Relaxed structures from a DFT study of these cases:
- bulk wurtzite Al0.75Sc0.25N; ordered alloy with zigzag chains of the rarer cation, stress-free
- bulk AlB2-type ZrB2; stress-free
- a shorted capacitor of wurtzite Al0.75Sc0.25N (0001) between B-ended ZrB2(0001) electrodes; 8 cation planes thick, ordered alloy with zigzag chains of the rarer cation, AlB2-type ZrB2 strained to fit the film, abrupt single-domain model

They can include metastable forms, forms that only their symmetry keeps from distorting, and reference structures, such as a clean host or a free molecule. Many lattices were held, and may come from another functional. Learned potentials proposed many of the starting structures, and made any amorphous part.

A periodic stack of film and electrode (24 Al, 32 B, 32 N, 8 Sc and 12 Zr atoms), relaxed in r2SCAN+rVV10 with its third lattice vector free:
108
Lattice="6.4267 0 0 -3.2458 5.5843 0 3.1773 0.0072 32.6383" pbc="T T T"
Al -1.62 2.79 0.019
Al 1.599 2.813 0.007
Al -0.007 5.577 0.007
N 4.814 2.795 1.895
N 1.584 2.906 1.863
N 0.065 5.518 1.863
N 3.1 5.534 1.891
Sc 1.618 0.938 2.466
Al 4.817 0.922 2.455
Al -0.006 3.729 2.48
Al 3.189 3.724 2.456
N 4.713 0.991 4.338
N 3.196 3.6 4.338
N -0.023 3.72 4.382
N 1.671 0.969 4.563
Al 1.597 2.818 4.989
Al 4.791 2.782 4.958
Sc 3.122 5.547 5.007
Al -0.005 5.575 4.989
N 4.819 2.799 6.878
N 1.605 2.939 6.862
N 0.104 5.522 6.862
N 3.115 5.544 7.094
Sc 1.674 0.972 7.477
Al 4.804 0.952 7.518
Al 0.005 3.737 7.479
Al 3.206 3.7 7.519
N 4.701 1.007 9.385
N 3.202 3.585 9.385
N -0.021 3.723 9.391
N 1.689 0.982 9.576
Al 1.595 2.821 10.022
Al 4.8 2.789 10.004
Al -0.005 5.574 10.022
Sc 3.135 5.557 9.987
N 4.823 2.803 11.91
N 1.596 2.939 11.889
N 0.098 5.516 11.889
N 3.115 5.545 12.095
Sc 1.673 0.973 12.499
Al 4.801 0.951 12.531
Al 0.003 3.737 12.521
Al 3.203 3.701 12.531
N 4.692 1.009 14.397
N 3.199 3.577 14.397
N -0.023 3.721 14.434
N 1.695 0.985 14.597
Al 4.789 2.783 15.034
Sc 3.133 5.556 14.962
Al 1.601 2.818 15.055
Al -0.005 5.579 15.055
N 1.596 2.924 16.929
N 0.085 5.522 16.928
N 4.808 2.793 16.953
N 3.098 5.534 17.023
Sc 1.629 0.945 17.535
Al -0.003 3.731 17.535
Al 4.821 0.924 17.569
Al 3.192 3.726 17.569
B 4.788 0.936 19.828
B 3.168 1.873 19.824
B 6.393 1.873 19.825
B -0.039 3.737 19.818
B 3.16 3.735 19.83
B 1.55 4.667 19.83
B 4.764 4.677 19.828
B 1.576 0.939 19.919
Zr 3.19 0.01 21.549
Zr 6.396 0.01 21.546
Zr 1.563 2.805 21.548
Zr 4.777 2.805 21.524
B 4.789 0.941 23.3
B 8.002 0.939 23.305
B 3.175 1.875 23.285
B 6.388 1.875 23.285
B 3.167 3.731 23.301
B 6.379 3.73 23.3
B 1.552 4.666 23.29
B 4.765 4.665 23.286
Zr 3.188 0.01 25.047
Zr 6.401 0.011 25.05
Zr 1.564 2.802 25.049
Zr 4.778 2.802 25.046
B 4.787 0.94 26.821
B 8.005 0.94 26.822
B 3.174 1.871 26.785
B 6.387 1.873 26.787
B 3.167 3.734 26.823
B 6.379 3.736 26.821
B 1.549 4.666 26.785
B 4.767 4.666 26.784
Zr 1.569 2.809 28.629
Zr 4.77 2.809 28.63
Zr 3.152 5.59 28.63
Zr 3.187 0.013 28.661
B 3.175 1.879 30.041
B 6.387 1.874 30.012
B 1.554 4.668 30.04
B 4.762 4.666 30.036
B 4.821 0.964 30.495
B 7.972 0.969 30.468
B 3.164 3.738 30.482
B 6.386 3.702 30.468
N 7.85 1.035 32.035
N 6.386 3.551 32.033
N 4.933 1.025 32.09
N 3.161 3.729 32.08
Sc -0.077 5.582 32.299
